Relaxed structures from a DFT study of the Σ5 (430)/(100)[001] asymmetric tilt grain boundary in fluorite NiSi2

They can include metastable forms and reference structures, such as a clean host or a free molecule. Learned potentials proposed many of the starting structures, and made any amorphous part.

One form of the boundary (54 Ni and 108 Si atoms), relaxed in r2SCAN:
162
Lattice="5.3861 0 -0.0027 2.693 13.4652 0.005 0.1429 -6.5513 29.7667" pbc="T T T"
Ni 2.693 0 0
Si 1.358 1.893 0.321
Si 4.029 1.894 0.318
Ni 2.693 3.769 0.639
Si 1.337 5.648 0.866
Si 4.05 5.649 0.868
Ni 2.692 7.521 1.016
Si 4.026 9.408 1.248
Si 6.74 9.407 1.251
Ni 2.693 11.297 1.55
Si 1.331 -0.289 1.861
Si 4.055 -0.292 1.856
Ni 5.387 1.606 2.169
Si 1.353 3.49 2.53
Si 4.035 3.492 2.527
Ni 5.388 5.354 2.76
Si 4.034 7.256 2.946
Si 6.734 7.26 2.943
Ni 5.376 9.137 3.055
Si 4.044 10.996 3.44
Si 6.716 10.992 3.422
Ni 2.691 -0.595 3.669
Si 4.065 1.226 4.04
Si 1.342 1.251 4.059
Ni 2.697 3.128 4.372
Si 1.324 5.13 4.746
Si 4.05 5.139 4.746
Ni 2.692 7.056 4.768
Si 4.121 8.922 5.083
Si 6.661 8.9 5.051
Ni 2.673 10.708 5.199
Si 1.421 -0.977 5.675
Si 3.98 -0.957 5.654
Ni 5.425 0.893 5.932
Si 4.103 2.79 6.103
Si 1.342 2.863 6.208
Ni 5.338 4.654 6.654
Ni 5.473 9.998 6.799
Si 2.697 7.24 6.946
Si 4.169 0.791 7.95
Si 1.373 1.083 8.039
Si 4.03 11.527 8.042
Si 6.864 11.528 8.062
Si 6.717 5.797 8.233
Si 4.264 6.026 8.23
Si 4.136 8.845 8.206
Si 6.795 8.853 8.213
Ni 1.544 3.426 8.356
Si 3.964 3.455 8.351
Ni 2.707 -0.512 9.323
Ni 5.3 2.037 9.615
Ni 5.486 7.502 9.586
Ni 2.766 10.175 9.564
Ni 2.87 4.901 9.729
Si 1.423 -1.884 10.777
Si 4.065 -1.887 10.761
Si 1.381 0.755 10.819
Si 1.407 3.435 10.777
Si 4.01 0.723 10.856
Si 6.838 6.187 10.928
Si 4.112 8.848 10.876
Si 6.823 8.844 10.885
Si 4.111 3.443 10.975
Si 4.16 6.207 10.955
Ni 5.43 -0.602 12.183
Ni 2.704 2.082 12.245
Ni 5.455 10.232 12.171
Ni 5.501 4.816 12.251
Ni 2.779 7.539 12.278
Si 1.387 -1.93 13.516
Si 4.11 -1.931 13.53
Si 1.367 0.748 13.541
Si 4.084 0.749 13.528
Si 4.097 3.454 13.535
Si 6.792 8.883 13.546
Si 1.416 3.454 13.563
Si 4.134 6.166 13.567
Si 6.826 6.168 13.576
Si 4.13 8.886 13.555
Ni 5.45 -3.269 14.882
Ni 2.74 -0.607 14.872
Ni 5.414 2.112 14.88
Ni 2.793 4.816 14.89
Ni 5.468 7.535 14.898
Si 1.415 -1.955 16.224
Si 4.077 -1.958 16.215
Si 1.381 0.76 16.194
Si 4.073 0.762 16.202
Si 4.11 3.474 16.235
Si 6.791 3.474 16.206
Si 4.123 6.179 16.241
Si 6.84 6.18 16.229
Si 4.097 8.859 16.24
Si 6.82 8.858 16.254
Ni 5.428 -0.611 17.492
Ni 2.706 2.111 17.519
Ni 5.503 4.846 17.525
Ni 2.752 -3.304 17.599
Ni 2.778 7.53 17.587
Si 1.369 0.741 18.842
Si 4.047 0.721 18.815
Si 4.096 3.485 18.795
Si 1.384 -1.916 18.885
Si 4.095 -1.92 18.894
Si 4.197 6.205 18.914
Si 6.8 3.493 18.993
Si 6.826 6.173 18.951
Si 4.143 8.815 19.009
Si 6.785 8.812 18.993
Ni 5.337 2.027 20.04
Ni 5.442 -3.247 20.205
Ni 2.722 -0.574 20.184
Ni 2.907 4.891 20.155
Ni 5.5 7.44 20.447
Si 4.243 3.473 21.419
Ni 6.663 3.502 21.414
Si 3.944 0.902 21.54
Si 1.491 1.131 21.537
Si 1.412 -1.925 21.557
Si 4.071 -1.917 21.564
Si 1.343 -4.6 21.708
Si 4.177 -4.599 21.728
Si 6.834 5.845 21.731
Si 4.038 6.137 21.82
Si 5.51 -0.312 22.824
Ni 2.735 -3.07 22.971
Ni 2.869 2.274 23.116
Si 6.865 4.065 23.562
Si 4.104 4.138 23.667
Ni 2.782 6.035 23.838
Si 4.227 7.885 24.116
Si 6.786 7.905 24.095
Ni 5.534 -3.78 24.571
Si 1.546 -1.972 24.719
Si 4.087 -1.994 24.687
Ni 5.515 -0.128 25.002
Si 4.157 1.789 25.024
Si 6.883 1.798 25.024
Ni 5.51 3.8 25.397
Si 4.142 5.702 25.73
Si 6.865 5.677 25.711
Ni 5.516 7.523 26.101
Si 1.491 -4.064 26.348
Si 4.163 -4.068 26.33
Ni 2.831 -2.209 26.715
Si 1.473 -0.332 26.827
Si 4.173 -0.328 26.824
Ni 2.819 1.574 27.01
Si 4.172 3.436 27.243
Si 6.854 3.438 27.24
Ni 2.82 5.322 27.6
Si 4.152 7.22 27.914
Si 6.876 7.217 27.909
Ni 5.514 -4.369 28.22
Si 1.467 -2.479 28.519
Si 4.181 -2.48 28.522
Ni 5.515 -0.593 28.754
Si 4.157 1.279 28.902
Si 6.87 1.28 28.904
Ni 5.514 3.159 29.131
Si 6.849 5.035 29.449
Si 4.179 5.034 29.452

One form of the boundary (50 Ni and 100 Si atoms), relaxed in r2SCAN:
150
Lattice="5.3861 0 0.001 2.693 13.4652 -0.0009 -2.6003 4.9947 27.3084" pbc="T T T"
Ni 0 0 0
Si 1.329 1.88 0.314
Si 4.047 1.883 0.313
Ni 5.389 3.782 0.576
Si 4.019 5.648 0.848
Si 1.365 5.653 0.841
Ni 5.383 7.528 1.078
Si 4.041 9.417 1.309
Si 6.733 9.413 1.298
Ni 5.385 11.307 1.519
Si 4.044 13.194 1.879
Si 6.727 13.197 1.871
Ni 2.672 1.585 2.153
Si 4.001 3.468 2.429
Si 1.339 3.462 2.497
Ni 2.689 5.367 2.771
Si 1.336 7.245 2.993
Si 4.052 7.261 2.985
Ni 2.698 9.147 3.178
Si 6.745 11.047 3.359
Si 4.043 11.053 3.404
Ni 2.716 12.901 3.732
Si 3.999 1.325 4.043
Si 1.343 1.361 4.137
Ni 5.295 3.177 4.263
Si 1.265 5.075 4.618
Si 4.108 5.079 4.602
Ni 5.394 7.046 4.89
Si 1.361 8.94 4.999
Si 4.051 8.896 5.043
Ni 5.391 10.834 5.199
Si 6.681 12.642 5.482
Si 3.977 12.666 5.808
Ni 5.429 14.526 5.957
Si 3.937 3.125 6.354
Si 1.952 4.622 6.84
Si 4.339 5.657 6.95
Si 1.43 10.365 7.001
Si 0.991 1.996 7.09
Si 1.135 7.694 7.068
Ni 4.178 7.882 7.102
Si 4.08 10.275 7.059
Si 1.902 13.921 7.33
Ni 0.067 3.911 8.1
Ni 2.793 11.841 8.201
Ni 2.589 6.388 8.262
Ni 5.549 9.292 8.523
Ni 5.443 14.639 8.477
Si 4.049 7.837 9.505
Si 1.355 2.527 9.607
Si 4.102 2.572 9.585
Si 1.33 5.136 9.623
Si 4.068 5.155 9.581
Si 1.42 13.231 9.639
Si 4.096 13.229 9.588
Si 1.428 7.813 9.684
Si 1.462 10.642 9.697
Si 4.125 10.619 9.692
Ni 2.722 3.864 11.009
Ni -0.008 6.502 10.98
Ni 2.772 9.21 10.988
Ni 2.741 14.607 10.988
Ni 5.47 11.94 11.056
Si 1.406 2.477 12.317
Si 4.07 2.487 12.29
Si 1.374 5.193 12.309
Si 4.053 5.191 12.328
Si 1.371 7.873 12.293
Si 4.087 7.871 12.31
Si 1.419 10.558 12.33
Si 4.11 10.56 12.316
Si 4.111 13.294 12.316
Si 1.409 13.295 12.357
Ni 0.04 3.822 13.61
Ni 2.78 11.907 13.644
Ni 2.704 6.55 13.665
Ni 0.049 9.229 13.655
Ni 5.443 14.635 13.7
Si 1.373 5.163 14.993
Si 4.075 5.162 14.953
Si 1.374 7.898 14.993
Si 4.065 7.899 14.979
Si 1.397 10.586 14.999
Si 4.112 10.584 15.016
Si 1.431 13.266 14.981
Si 4.11 13.264 15
Si 1.414 15.97 15.019
Si 4.077 15.98 14.993
Ni 2.743 3.85 16.322
Ni 0.014 6.517 16.254
Ni 2.711 9.248 16.321
Ni 5.492 11.955 16.33
Ni 2.762 14.593 16.301
Si 1.358 7.839 17.618
Si 4.022 7.815 17.612
Si 4.056 10.644 17.625
Si 1.388 5.228 17.721
Si 4.064 5.227 17.671
Si 1.415 13.302 17.728
Si 4.154 13.321 17.686
Si 1.382 15.885 17.724
Si 4.129 15.93 17.702
Si 1.435 10.621 17.804
Ni 0.04 3.818 18.833
Ni -0.066 9.165 18.787
Ni 2.895 12.069 19.048
Ni 2.691 6.616 19.109
Ni 5.417 14.546 19.209
Si 3.582 4.536 19.979
Ni 1.305 10.575 20.207
Si 4.349 10.763 20.242
Si 4.493 16.461 20.219
Si 4.054 8.092 20.308
Si 1.404 8.182 20.25
Si 1.145 12.801 20.359
Si 3.532 13.835 20.469
Si 1.546 15.332 20.955
Ni 0.054 3.932 21.352
Si 1.507 5.791 21.501
Si -1.198 5.816 21.827
Ni 0.092 7.623 22.11
Si 4.123 9.517 22.311
Si 1.433 9.561 22.267
Ni 0.09 11.411 22.419
Si 1.376 13.379 22.708
Si 4.219 13.383 22.692
Ni 0.188 15.281 23.046
Si 4.14 17.096 23.172
Si 1.485 17.133 23.266
Ni 2.768 5.556 23.578
Si 1.441 7.404 23.905
Si -1.261 7.411 23.95
Ni 2.785 9.311 24.131
Si 1.431 11.196 24.324
Si 4.148 11.212 24.316
Ni 2.794 13.09 24.539
Si 4.144 14.995 24.813
Si 1.483 14.99 24.88
Ni 2.811 16.872 25.157
Si -1.243 5.26 25.438
Si 1.439 5.263 25.431
Ni 0.099 7.15 25.791
Si -1.249 9.044 26.011
Si 1.443 9.04 26
Ni 0.101 10.929 26.232
Si 1.465 12.809 26.461
Si 4.119 12.804 26.469
Ni 0.094 14.675 26.734
Si 1.436 16.574 26.996
Si 4.155 16.577 26.996

One form of the boundary (49 Ni and 98 Si atoms), relaxed in r2SCAN:
147
Lattice="5.3861 0 0 2.693 13.4652 0.0037 -2.693 -5.201 27.06" pbc="T T T"
Ni 2.693 0 0
Si 1.344 1.874 0.313
Si 4.042 1.874 0.313
Ni 2.693 3.748 0.609
Si 1.35 5.649 0.843
Si 4.036 5.649 0.843
Ni 2.693 7.534 1.023
Si 4.015 9.429 1.258
Si 6.757 9.429 1.258
Ni 2.693 11.319 1.573
Si 1.352 -0.288 1.889
Si 4.034 -0.288 1.889
Ni 5.386 1.603 2.2
Si 1.345 3.503 2.498
Si 4.042 3.503 2.498
Ni 5.386 5.371 2.702
Si 1.344 7.283 2.932
Si 4.042 7.283 2.932
Ni 5.386 9.149 3.033
Si 4.048 10.968 3.465
Si 6.724 10.968 3.465
Ni 2.693 -0.584 3.753
Si 1.361 1.295 4.078
Si 4.025 1.295 4.078
Ni 2.693 3.208 4.363
Si 1.328 5.221 4.657
Si 4.058 5.221 4.657
Ni 2.693 7.036 4.71
Si 4.186 8.821 5.108
Si 6.586 8.821 5.108
Ni 2.693 10.639 5.231
Si 1.273 -0.908 5.652
Si 4.114 -0.908 5.652
Ni 0 1.158 5.966
Si 1.312 3.061 6.122
Si 4.074 3.061 6.122
Ni 5.386 5.026 6.612
Ni 2.693 8.371 6.83
Ni 5.386 11.196 6.983
Si 1.311 6.809 7.905
Si 4.075 6.809 7.905
Si 1.264 1.434 8.06
Si 4.122 1.434 8.06
Si 4.073 9.612 8.144
Si 6.699 9.612 8.144
Si 1.209 -1.182 8.257
Si 4.177 -1.182 8.257
Si 1.355 4.124 8.254
Si 4.031 4.124 8.254
Ni 2.693 0.18 9.447
Ni 2.693 5.496 9.463
Ni 5.386 8.147 9.454
Ni 0 2.767 9.575
Ni 2.693 10.847 9.645
Si 1.349 6.837 10.781
Si 4.037 6.837 10.781
Si 1.331 9.471 10.836
Si 4.055 9.471 10.836
Si 1.365 -1.225 10.863
Si 4.021 -1.225 10.863
Si 1.361 1.445 10.891
Si 4.025 1.445 10.891
Si 1.364 4.148 10.868
Si 4.022 4.148 10.868
Ni 0 0.093 12.226
Ni 2.693 2.808 12.227
Ni 5.386 5.484 12.164
Ni 2.693 8.148 12.201
Ni 5.386 10.87 12.174
Si 1.35 -1.257 13.55
Si 4.036 -1.257 13.55
Si 1.333 4.136 13.531
Si 4.054 4.136 13.531
Si 1.34 6.816 13.505
Si 4.046 6.816 13.505
Si 1.35 9.529 13.512
Si 4.036 9.529 13.512
Si 1.34 1.456 13.557
Si 4.046 1.456 13.557
Ni 2.693 5.464 14.834
Ni 5.386 8.178 14.835
Ni 0 -2.599 14.888
Ni 2.693 0.124 14.861
Ni 0 2.788 14.898
Si 1.331 -1.2 16.226
Si 4.055 -1.2 16.226
Si 1.364 4.124 16.193
Si 4.022 4.124 16.193
Si 1.361 6.827 16.17
Si 4.025 6.827 16.17
Si 1.365 9.497 16.198
Si 4.021 9.497 16.198
Si 1.349 1.435 16.28
Si 4.037 1.435 16.28
Ni 2.693 -2.575 17.417
Ni 5.386 5.505 17.487
Ni 0 0.125 17.607
Ni 2.693 2.775 17.599
Ni 2.693 8.091 17.615
Si 1.355 4.148 18.808
Si 4.031 4.148 18.808
Si 1.209 9.454 18.804
Si 4.177 9.454 18.804
Si -1.313 -1.341 18.918
Si 1.313 -1.341 18.918
Si 1.264 6.837 19.001
Si 4.122 6.837 19.001
Si 1.311 1.462 19.156
Si 4.075 1.462 19.156
Ni 0 -2.924 20.079
Ni 2.693 -0.099 20.231
Ni 0 3.245 20.449
Si 1.312 5.211 20.939
Si 4.074 5.211 20.939
Ni 5.386 7.114 21.095
Si 1.273 9.179 21.41
Si 4.114 9.179 21.41
Ni 2.693 -2.367 21.83
Si -1.2 -0.55 21.954
Si 1.2 -0.55 21.954
Ni 2.693 1.235 22.352
Si 1.328 3.051 22.405
Si 4.058 3.051 22.405
Ni 2.693 5.063 22.698
Si 1.361 6.977 22.983
Si 4.025 6.977 22.983
Ni 2.693 8.856 23.309
Si -1.338 -2.696 23.597
Si 1.338 -2.696 23.597
Ni 0 -0.878 24.029
Si 1.344 0.989 24.129
Si 4.042 0.989 24.129
Ni 0 2.9 24.359
Si 1.345 4.769 24.563
Si 4.042 4.769 24.563
Ni 0 6.669 24.861
Si 1.352 8.559 25.172
Si 4.034 8.559 25.172
Ni 2.693 -3.048 25.488
Si -1.371 -1.157 25.804
Si 1.371 -1.157 25.804
Ni 2.693 0.737 26.039
Si 1.35 2.622 26.219
Si 4.036 2.622 26.219
Ni 2.693 4.523 26.453
Si 1.344 6.397 26.748
Si 4.042 6.397 26.748

One form of the boundary (47 Ni and 94 Si atoms), relaxed in r2SCAN:
141
Lattice="5.3861 0 0.0041 2.693 13.4652 0.0109 2.4051 2.2266 25.6942" pbc="T T T"
Ni 5.378 1.863 0.273
Si 1.334 3.755 0.516
Si 4.036 3.756 0.518
Ni 5.375 5.638 0.85
Si 6.73 7.53 1.031
Si 4.045 7.544 1.057
Ni 5.4 9.401 1.345
Si 4.065 11.296 1.615
Si 6.714 11.311 1.602
Ni 5.378 13.207 1.888
Si 1.313 1.594 2.182
Si 4.066 1.597 2.191
Ni 2.689 3.475 2.357
Si 1.306 5.293 2.724
Si 4.048 5.303 2.716
Ni 2.68 7.221 2.863
Si 6.744 9.141 3.237
Si 4.038 9.154 3.256
Ni 2.684 11.01 3.394
Si 4.017 12.872 3.794
Si 6.756 12.893 3.769
Ni 5.399 1.352 4.114
Si 1.446 3.123 4.356
Si 3.87 3.082 4.417
Ni 5.34 4.905 4.671
Si 3.989 6.899 4.718
Si 6.753 6.868 4.709
Ni 5.404 8.719 5.062
Si 6.77 10.761 5.354
Ni 5.42 12.602 5.55
Si 3.871 1.055 6.04
Si 1.284 0.903 6.085
Si 3.473 11.651 6.239
Si 1.429 4.529 6.466
Si 3.898 4.522 6.51
Ni 2.694 6.507 6.61
Ni 5.383 6.562 6.615
Si 3.764 8.752 6.636
Si 6.853 8.564 6.783
Ni 5.166 10.562 7.325
Ni 2.506 2.535 7.461
Ni 7.854 13.305 7.53
Si 3.926 6.543 8.654
Si 6.61 6.456 8.67
Si 6.513 11.899 8.724
Si 1.195 1.148 8.767
Si 3.843 1.186 8.786
Si 3.961 3.823 8.821
Si 6.557 3.863 8.838
Si 3.85 11.912 8.77
Si 3.957 9.225 8.931
Si 6.499 9.322 8.924
Ni 5.218 13.244 10.14
Ni 5.264 2.477 10.163
Ni 2.604 5.143 10.159
Ni 5.283 7.811 10.188
Ni 7.946 10.548 10.174
Si 1.21 1.12 11.493
Si 3.897 1.118 11.474
Si 3.924 3.811 11.523
Si 6.623 3.815 11.512
Si 3.911 6.5 11.507
Si 6.63 6.49 11.5
Si 3.904 9.183 11.53
Si 6.605 9.192 11.539
Si 3.885 11.912 11.494
Si 6.58 11.913 11.47
Ni 2.575 2.451 12.844
Ni 2.559 7.854 12.845
Ni 5.238 10.563 12.82
Ni 7.929 13.257 12.846
Ni 5.265 5.146 12.871
Si 3.924 3.796 14.221
Si 6.619 3.797 14.197
Si 3.898 6.517 14.152
Si 6.6 6.525 14.161
Si 3.874 9.219 14.191
Si 6.592 9.209 14.184
Si 3.881 11.894 14.179
Si 6.58 11.898 14.167
Si 6.607 14.591 14.217
Si 9.294 14.589 14.198
Ni 2.558 5.16 15.517
Ni 5.221 7.898 15.502
Ni 7.9 10.566 15.532
Ni 5.24 13.232 15.528
Ni 5.286 2.465 15.551
Si 4.005 6.387 16.767
Si 6.547 6.484 16.76
Si 6.654 3.796 16.921
Si 3.947 11.846 16.852
Si 6.543 11.886 16.87
Si 6.661 14.522 16.905
Si 9.309 14.561 16.924
Si 3.99 3.81 16.967
Si 6.577 9.166 17.037
Si 3.894 9.253 17.021
Ni 2.65 2.404 18.161
Ni 7.998 13.174 18.23
Ni 5.337 5.147 18.366
Si 3.651 7.144 18.907
Si 6.74 6.956 19.055
Ni 5.121 9.146 19.076
Ni 7.81 9.202 19.081
Si 6.606 11.187 19.181
Si 9.075 11.18 19.225
Si 7.031 4.057 19.452
Si 9.22 14.805 19.606
Si 6.633 14.654 19.65
Ni 5.084 3.107 20.141
Si 3.734 4.948 20.337
Ni 5.1 6.99 20.629
Si 3.75 8.841 20.981
Si 6.515 8.81 20.973
Ni 5.164 10.804 21.019
Si 6.634 12.627 21.274
Si 9.058 12.586 21.335
Ni 5.105 14.356 21.577
Si 3.747 2.815 21.922
Si 6.487 2.837 21.897
Ni 7.82 4.698 22.296
Si 6.466 6.554 22.435
Si 3.76 6.568 22.454
Ni 7.824 8.488 22.827
Si 6.455 10.406 22.975
Si 9.198 10.416 22.966
Ni 7.815 12.234 23.334
Si 6.438 14.112 23.5
Si 9.19 14.114 23.509
Ni 5.126 2.502 23.802
Si 3.79 4.398 24.089
Si 6.439 4.413 24.076
Ni 5.103 6.308 24.346
Si 6.459 8.165 24.634
Si 3.774 8.179 24.66
Ni 5.129 10.071 24.841
Si 6.468 11.952 25.173
Si 9.17 11.954 25.175
Ni 5.126 13.845 25.418
Si 3.785 2.247 25.681
Si 9.124 15.688 25.704
